Relaxed point defects in MgCdTe2 (P-4m2)

Each is one defect in a periodic cell, named by the atoms that it adds and removes. Nearby atoms may have rearranged, and its site needn't be the most stable one. Unless it was free, the lattice is the bulk crystal's, which may come from another functional.

One interstitial Na atom (Cd16Mg16NaTe32), relaxed in r2SCAN+rVV10 with the lattice free:
65
Lattice="-9.2145 -9.2163 0 -9.2145 9.2163 0 27.6436 0 -12.9352" pbc="T T T"
Mg 13.831 -4.589 -12.932
Mg 18.451 -4.628 -12.932
Mg 18.485 0 -12.92
Mg 23.012 0 -12.92
Mg 13.831 4.589 -12.932
Mg 18.451 4.628 -12.932
Te 13.848 -6.901 -11.362
Te 9.257 -2.262 -11.355
Te 13.811 -2.262 -11.355
Te 18.434 -2.315 -11.362
Te 9.257 2.262 -11.355
Te 13.811 2.262 -11.355
Te 18.434 2.315 -11.362
Te 13.848 6.902 -11.362
Na 11.534 0 -11.215
Cd 11.534 -6.979 -9.742
Cd 6.931 -2.29 -9.701
Cd 16.137 -2.29 -9.701
Cd 6.931 2.29 -9.701
Cd 16.137 2.29 -9.701
Cd 11.534 6.979 -9.742
Cd 11.534 -2.523 -9.532
Cd 11.534 2.523 -9.532
Te 6.927 -4.608 -8.066
Te 11.534 0 -8.07
Te 6.927 4.608 -8.066
Te 11.534 -4.78 -7.955
Te 2.319 0 -8.025
Te 6.924 0 -8.041
Te 16.144 0 -8.041
Te 11.534 4.78 -7.955
Mg -4.59 0 -6.473
Mg 0.011 0 -6.455
Mg 4.627 0 -6.455
Mg 9.228 0 -6.473
Mg -0.02 -4.568 -6.441
Mg 4.659 -4.568 -6.441
Mg -0.02 4.568 -6.441
Mg 4.659 4.568 -6.441
Te 0.038 -6.898 -4.92
Te -4.614 -2.318 -4.92
Te 0.009 -2.283 -4.851
Te 4.629 -2.283 -4.851
Te -4.614 2.318 -4.92
Te 0.009 2.283 -4.851
Te 4.629 2.283 -4.851
Te 0.038 6.898 -4.92
Cd -2.249 -6.871 -3.26
Cd -2.327 -2.345 -3.26
Cd -2.327 2.345 -3.26
Cd -2.249 6.871 -3.26
Cd -6.895 -2.31 -3.239
Cd 2.319 -2.309 -3.209
Cd -6.895 2.31 -3.239
Cd 2.319 2.309 -3.209
Te -11.373 0 -1.668
Te -2.418 0 -1.668
Te -6.895 -4.603 -1.571
Te -2.288 -4.608 -1.561
Te -6.895 0 -1.598
Te -6.895 4.603 -1.571
Te -2.288 4.608 -1.561
Te 2.319 0 -1.519
Mg -13.616 0 -0.141
Mg -0.175 0 -0.141
